Relaxed crystal structures

La3NiO4 (P4/mmm), relaxed in r2SCAN:
{"group": "P4/mmm", "cell": {"a": 4.122, "c": 9.364}, "sites": [["La", "1a", 0, 0, 0], ["La", "2h", 0.5, 0.5, 0.2674], ["Ni", "1b", 0, 0, 0.5], ["O", "4i", 0, 0.5, 0.1581]]}

La3NiO4 (R-3m), relaxed in r2SCAN:
{"group": "R-3m", "cell": {"a": 3.944, "c": 60.071}, "sites": [["La", "6c", 0, 0, 0.3592], ["La", "6c", 0, 0, 0.7425], ["La", "6c", 0, 0, 0.4615], ["O", "6c", 0, 0, 0.6816], ["O", "6c", 0, 0, 0.0509], ["O", "6c", 0, 0, 0.4202], ["O", "6c", 0, 0, 0.7835], ["Ni", "6c", 0, 0, 0.1663]]}

La3NiO4 (P-3m1), relaxed in r2SCAN:
{"group": "P-3m1", "cell": {"a": 3.942, "c": 78.78}, "sites": [["La", "2d", "1/3", "2/3", 0.6318], ["La", "2d", "1/3", "2/3", 0.7093], ["La", "2d", "1/3", "2/3", 0.7869], ["La", "2d", "1/3", "2/3", 0.8645], ["La", "2d", "1/3", "2/3", 0.9421], ["La", "2d", "1/3", "2/3", 0.0197], ["La", "2d", "1/3", "2/3", 0.0973], ["La", "2d", "1/3", "2/3", 0.1749], ["La", "2d", "1/3", "2/3", 0.2525], ["La", "2d", "1/3", "2/3", 0.3301], ["La", "2d", "1/3", "2/3", 0.4082], ["La", "2d", "1/3", "2/3", 0.4639], ["O", "2d", "1/3", "2/3", 0.6005], ["O", "2d", "1/3", "2/3", 0.6783], ["O", "2d", "1/3", "2/3", 0.7559], ["O", "2d", "1/3", "2/3", 0.8335], ["O", "2d", "1/3", "2/3", 0.9111], ["O", "2d", "1/3", "2/3", 0.9886], ["O", "2d", "1/3", "2/3", 0.0662], ["O", "2d", "1/3", "2/3", 0.1438], ["O", "2d", "1/3", "2/3", 0.2214], ["O", "2d", "1/3", "2/3", 0.299], ["O", "2d", "1/3", "2/3", 0.3766], ["O", "2c", 0, 0, 0.0388], ["O", "2c", 0, 0, 0.1164], ["O", "2c", 0, 0, 0.194], ["O", "2c", 0, 0, 0.2716], ["O", "2c", 0, 0, 0.3491], ["Ni", "2c", 0, 0, 0.4378], ["Ni", "2c", 0, 0, 0.4858], ["Ni", "2d", "1/3", "2/3", 0.5616], ["Ni", "2d", "1/3", "2/3", 0.5043]]}

La3NiO4 (P3m1), relaxed in r2SCAN:
{"group": "P3m1", "cell": {"a": 3.961, "c": 87.569}, "sites": [["La", "1c", "2/3", "1/3", 0.9996], ["La", "1c", "2/3", "1/3", 0.0694], ["La", "1c", "2/3", "1/3", 0.1388], ["La", "1c", "2/3", "1/3", 0.2082], ["La", "1c", "2/3", "1/3", 0.2775], ["La", "1c", "2/3", "1/3", 0.3469], ["La", "1c", "2/3", "1/3", 0.4163], ["La", "1c", "2/3", "1/3", 0.4857], ["La", "1c", "2/3", "1/3", 0.555], ["La", "1c", "2/3", "1/3", 0.6244], ["La", "1c", "2/3", "1/3", 0.6938], ["La", "1c", "2/3", "1/3", 0.7631], ["La", "1c", "2/3", "1/3", 0.8328], ["La", "1b", "1/3", "2/3", 0.0353], ["La", "1b", "1/3", "2/3", 0.1047], ["La", "1b", "1/3", "2/3", 0.1741], ["La", "1b", "1/3", "2/3", 0.2434], ["La", "1b", "1/3", "2/3", 0.3128], ["La", "1b", "1/3", "2/3", 0.3822], ["La", "1b", "1/3", "2/3", 0.4515], ["La", "1b", "1/3", "2/3", 0.5209], ["La", "1b", "1/3", "2/3", 0.5903], ["La", "1b", "1/3", "2/3", 0.6597], ["La", "1b", "1/3", "2/3", 0.729], ["La", "1b", "1/3", "2/3", 0.7984], ["La", "1b", "1/3", "2/3", 0.8868], ["La", "1a", 0, 0, 0.942], ["O", "1b", "1/3", "2/3", 0.0074], ["O", "1b", "1/3", "2/3", 0.077], ["O", "1b", "1/3", "2/3", 0.1463], ["O", "1b", "1/3", "2/3", 0.2157], ["O", "1b", "1/3", "2/3", 0.2851], ["O", "1b", "1/3", "2/3", 0.3545], ["O", "1b", "1/3", "2/3", 0.4238], ["O", "1b", "1/3", "2/3", 0.4932], ["O", "1b", "1/3", "2/3", 0.5626], ["O", "1b", "1/3", "2/3", 0.6319], ["O", "1b", "1/3", "2/3", 0.7013], ["O", "1b", "1/3", "2/3", 0.7707], ["O", "1c", "2/3", "1/3", 0.028], ["O", "1c", "2/3", "1/3", 0.0974], ["O", "1c", "2/3", "1/3", 0.1668], ["O", "1c", "2/3", "1/3", 0.2361], ["O", "1c", "2/3", "1/3", 0.3055], ["O", "1c", "2/3", "1/3", 0.3749], ["O", "1c", "2/3", "1/3", 0.4442], ["O", "1c", "2/3", "1/3", 0.5136], ["O", "1c", "2/3", "1/3", 0.583], ["O", "1c", "2/3", "1/3", 0.6523], ["O", "1c", "2/3", "1/3", 0.7217], ["O", "1c", "2/3", "1/3", 0.7911], ["O", "1a", 0, 0, 0.0526], ["O", "1a", 0, 0, 0.1219], ["O", "1a", 0, 0, 0.1913], ["O", "1a", 0, 0, 0.2607], ["O", "1a", 0, 0, 0.33], ["O", "1a", 0, 0, 0.3994], ["O", "1a", 0, 0, 0.4688], ["O", "1a", 0, 0, 0.5381], ["O", "1a", 0, 0, 0.6075], ["O", "1a", 0, 0, 0.6769], ["O", "1a", 0, 0, 0.7462], ["O", "1a", 0, 0, 0.816], ["Ni", "1b", "1/3", "2/3", 0.854], ["Ni", "1a", 0, 0, 0.8592], ["Ni", "1c", "2/3", "1/3", 0.864], ["Ni", "1a", 0, 0, 0.9099], ["Ni", "1c", "2/3", "1/3", 0.9144], ["Ni", "1b", "1/3", "2/3", 0.9188], ["Ni", "1c", "2/3", "1/3", 0.9659], ["Ni", "1b", "1/3", "2/3", 0.9682], ["Ni", "1a", 0, 0, 0.9731]]}

La3NiO4 (Cmmm), relaxed in r2SCAN:
{"group": "Cmmm", "cell": {"a": 4.156, "b": 19.127, "c": 8.284}, "sites": [["La", "2a", 0, 0, 0], ["La", "2d", 0, 0, 0.5], ["La", "8n", 0, 0.3701, 0.2426], ["O", "8n", 0, 0.0773, 0.2491], ["O", "4i", 0, 0.4256, 0], ["O", "4j", 0, 0.4198, 0.5], ["Ni", "4i", 0, 0.2322, 0]]}

La2O3 (P42/mcm), no spin, relaxed in r2SCAN:
{"group": "P4_2/mcm", "cell": {"a": 5.878, "c": 16.803}, "sites": [["La", "4j", 0.2635, 0.2635, 0.5], ["La", "8o", 0.228, 0.228, 0.1479], ["O", "4g", 0, 0, 0.0779], ["O", "4h", 0.5, 0.5, 0.0941], ["O", "8k", 0, 0.5, 0.09], ["O", "2b", 0, 0, 0.25]]}

La3NiO4 (R-3m), relaxed in r2SCAN:
{"group": "R-3m", "cell": {"a": 3.93, "c": 117.909}, "sites": [["La", "6c", 0, 0, 0.0493], ["La", "6c", 0, 0, 0.1014], ["La", "6c", 0, 0, 0.1535], ["La", "6c", 0, 0, 0.2055], ["La", "6c", 0, 0, 0.2576], ["La", "6c", 0, 0, 0.3099], ["Ni", "6c", 0, 0, 0.0095], ["Ni", "6c", 0, 0, 0.3367], ["O", "6c", 0, 0, 0.0702], ["O", "6c", 0, 0, 0.1222], ["O", "6c", 0, 0, 0.1743], ["O", "6c", 0, 0, 0.2263], ["O", "6c", 0, 0, 0.2784], ["O", "6c", 0, 0, 0.3698], ["O", "6c", 0, 0, 0.4219], ["O", "6c", 0, 0, 0.474]]}
